Relaxed crystal structures

ScPt2B (P6222), relaxed in r2SCAN:
{"group": "P6_222", "cell": {"a": 5.134, "c": 7.915}, "sites": [["Sc", "3c", 0.5, 0, 0], ["Pt", "6i", 0.1515, 0.303, 0], ["B", "3d", 0.5, 0, 0.5]]}

ScB2C (Cmmm), relaxed in r2SCAN:
{"group": "Cmmm", "cell": {"a": 3.4, "b": 13.035, "c": 3.378}, "sites": [["Sc", "4j", 0, 0.365, 0.5], ["B", "4g", 0.2671, 0, 0], ["B", "4i", 0, 0.2171, 0], ["C", "4i", 0, 0.0986, 0]]}

ScBC2 (Amm2), relaxed in r2SCAN:
{"group": "Amm2", "cell": {"a": 3.379, "b": 3.989, "c": 5.363}, "sites": [["Sc", "2a", 0, 0, 0], ["B", "2b", 0.5, 0, 0.6235], ["C", "4e", 0.5, 0.1798, 0.3007]]}

ScReC2 (Pnma), relaxed in r2SCAN:
{"group": "Pnma", "cell": {"a": 5.476, "b": 3.11, "c": 10.642}, "sites": [["Sc", "4c", 0.0984, 0.25, 0.1274], ["Re", "4c", 0.3915, 0.25, 0.8804], ["C", "4c", 0.1489, 0.25, 0.7549], ["C", "4c", 0.7392, 0.25, 0.0084]]}

ScReC2 (R3m), relaxed in r2SCAN:
{"group": "R3m", "cell": {"a": 3.021, "c": 16.505}, "sites": [["Sc", "3a", 0, 0, 0], ["Re", "3a", 0, 0, 0.1742], ["C", "3a", 0, 0, 0.4295], ["C", "3a", 0, 0, 0.5822]]}
